Relaxed structures: Pm-3m FeCo(110) on P4/nmm SrHCl(001)

3 cells of FeCo(110) on 2 of SrHCl(001), with [1-10] along [100]; the film is strained by +2.1% and −3.7% in the plane and +0.9% along its normal. The learned potential PET-MAD placed the film on the substrate, for up to three pairs of terminations. DFT then relaxed up to 6 Å on each side of the interface, with the rest of the substrate held and the rest of the film rigid, and the same atoms of each slab alone.

The interface (12 Cl, 18 Co, 18 Fe, 12 H and 12 Sr atoms), relaxed in r2SCAN+rVV10:
72
Lattice="4.0846 0 0 0 8.1691 0 0 0 44.8" pbc="T T F"
Cl 2.045 0.005 6.864
Cl 2.045 4.089 6.864
Sr 0.003 2.046 7.977
Sr 0.003 6.13 7.977
H 0.001 0.001 9.382
H 2.04 2.044 9.381
H 0.001 4.086 9.382
H 2.04 6.129 9.381
Sr 2.041 0.002 10.776
Sr 2.041 4.087 10.776
Cl 0 2.042 11.828
Cl 0 6.127 11.828
Cl 2.042 0 13.885
Cl 2.042 4.085 13.885
Sr 0 2.042 14.919
Sr 0 6.127 14.919
H 0 0 16.328
H 2.042 2.042 16.328
H 0 4.085 16.328
H 2.042 6.127 16.328
Sr 2.042 0 17.736
Sr 2.042 4.085 17.736
Cl 0 2.042 18.77
Cl 0 6.127 18.77
Cl 2.042 0 20.827
Cl 2.042 4.085 20.827
Sr 0.003 6.128 21.845
Sr 0.002 2.043 21.863
H 2.045 2.043 23.221
H 0.003 4.119 23.255
H 2.048 6.128 23.279
H 0.003 8.137 23.255
Sr 2.047 0.009 24.66
Sr 2.047 4.077 24.66
Cl 0.003 2.044 25.422
Cl 0.013 6.128 25.678
Fe 4.065 2.055 27.879
Fe 4.063 4.757 28
Fe 4.063 7.521 28.004
Co 2.023 0.69 28.147
Co 2.023 3.42 28.146
Co 2.023 6.139 28.182
Co 4.065 0.7 30.032
Fe 2.023 2.055 30.04
Co 4.065 3.41 30.032
Co 4.064 6.139 30.046
Fe 2.023 4.771 30.05
Fe 2.023 7.508 30.05
Fe 4.065 2.055 32.047
Fe 4.065 4.776 32.047
Fe 4.065 7.503 32.047
Co 2.023 0.696 32.074
Co 2.023 3.414 32.074
Co 2.022 6.14 32.075
Co 4.067 0.694 34.066
Fe 2.024 2.055 34.066
Co 4.067 3.417 34.066
Fe 2.024 4.778 34.066
Co 4.067 6.14 34.066
Fe 2.024 7.501 34.066
Co 2.024 0.694 36.084
Fe 4.067 2.055 36.084
Co 2.024 3.417 36.084
Fe 4.067 4.778 36.084
Co 2.024 6.14 36.084
Fe 4.067 7.501 36.084
Co 4.067 0.694 38.101
Fe 2.024 2.055 38.101
Co 4.067 3.417 38.101
Fe 2.024 4.778 38.101
Co 4.067 6.14 38.101
Fe 2.024 7.501 38.101

The slab of P4/nmm SrHCl(001) alone (12 Cl, 12 H and 12 Sr atoms), relaxed in r2SCAN+rVV10:
36
Lattice="4.0846 0 0 0 8.1691 0 0 0 32" pbc="T T F"
Cl 2.045 0.005 6.535
Cl 2.045 4.089 6.535
Sr 0.003 2.046 7.649
Sr 0.003 6.13 7.649
H 0.001 0.001 9.053
H 2.04 2.044 9.052
H 0.001 4.086 9.053
H 2.04 6.129 9.052
Sr 2.041 0.002 10.448
Sr 2.041 4.087 10.448
Cl 0 2.042 11.5
Cl 0 6.127 11.5
Cl 2.042 0 13.556
Cl 2.042 4.085 13.556
Sr 0 2.042 14.591
Sr 0 6.127 14.591
H 0 0 15.999
H 2.042 2.042 15.999
H 0 4.085 15.999
H 2.042 6.127 15.999
Sr 2.042 0 17.408
Sr 2.042 4.085 17.408
Cl 0 2.042 18.442
Cl 0 6.127 18.442
Cl 2.042 0 20.498
Cl 2.042 4.085 20.498
Sr 0.001 2.042 21.534
Sr 0.001 6.127 21.534
H 0.001 0 22.938
H 2.042 2.042 22.938
H 0.001 4.084 22.938
H 2.042 6.127 22.938
Sr 2.043 0 24.337
Sr 2.043 4.084 24.337
Cl 0.001 2.041 25.439
Cl 0.001 6.126 25.439

The strained slab of Pm-3m FeCo(110) alone (18 Co and 18 Fe atoms), relaxed in r2SCAN+rVV10:
36
Lattice="4.0846 0 0 0 8.1691 0 0 0 24" pbc="T T F"
Fe 4.08 2.065 6.963
Fe 4.08 4.788 6.963
Fe 4.08 7.511 6.963
Co 2.038 0.704 7.065
Co 2.038 3.427 7.065
Co 2.038 6.15 7.065
Co 4.082 0.704 8.99
Fe 2.039 2.065 8.971
Co 4.082 3.427 8.99
Fe 2.039 4.788 8.971
Co 4.082 6.15 8.99
Fe 2.039 7.511 8.971
Co 2.035 0.704 11.007
Fe 4.078 2.065 10.998
Co 2.035 3.427 11.007
Fe 4.078 4.788 10.998
Co 2.035 6.15 11.007
Fe 4.078 7.511 10.998
Co 4.078 0.704 13.008
Fe 2.036 2.065 13.008
Co 4.078 3.427 13.008
Fe 2.036 4.788 13.008
Co 4.078 6.15 13.008
Fe 2.036 7.511 13.008
Co 2.036 0.704 15.025
Fe 4.078 2.065 15.025
Co 2.036 3.427 15.025
Fe 4.078 4.788 15.025
Co 2.036 6.15 15.025
Fe 4.078 7.511 15.025
Co 4.078 0.704 17.043
Fe 2.036 2.065 17.043
Co 4.078 3.427 17.043
Fe 2.036 4.788 17.043
Co 4.078 6.15 17.043
Fe 2.036 7.511 17.043
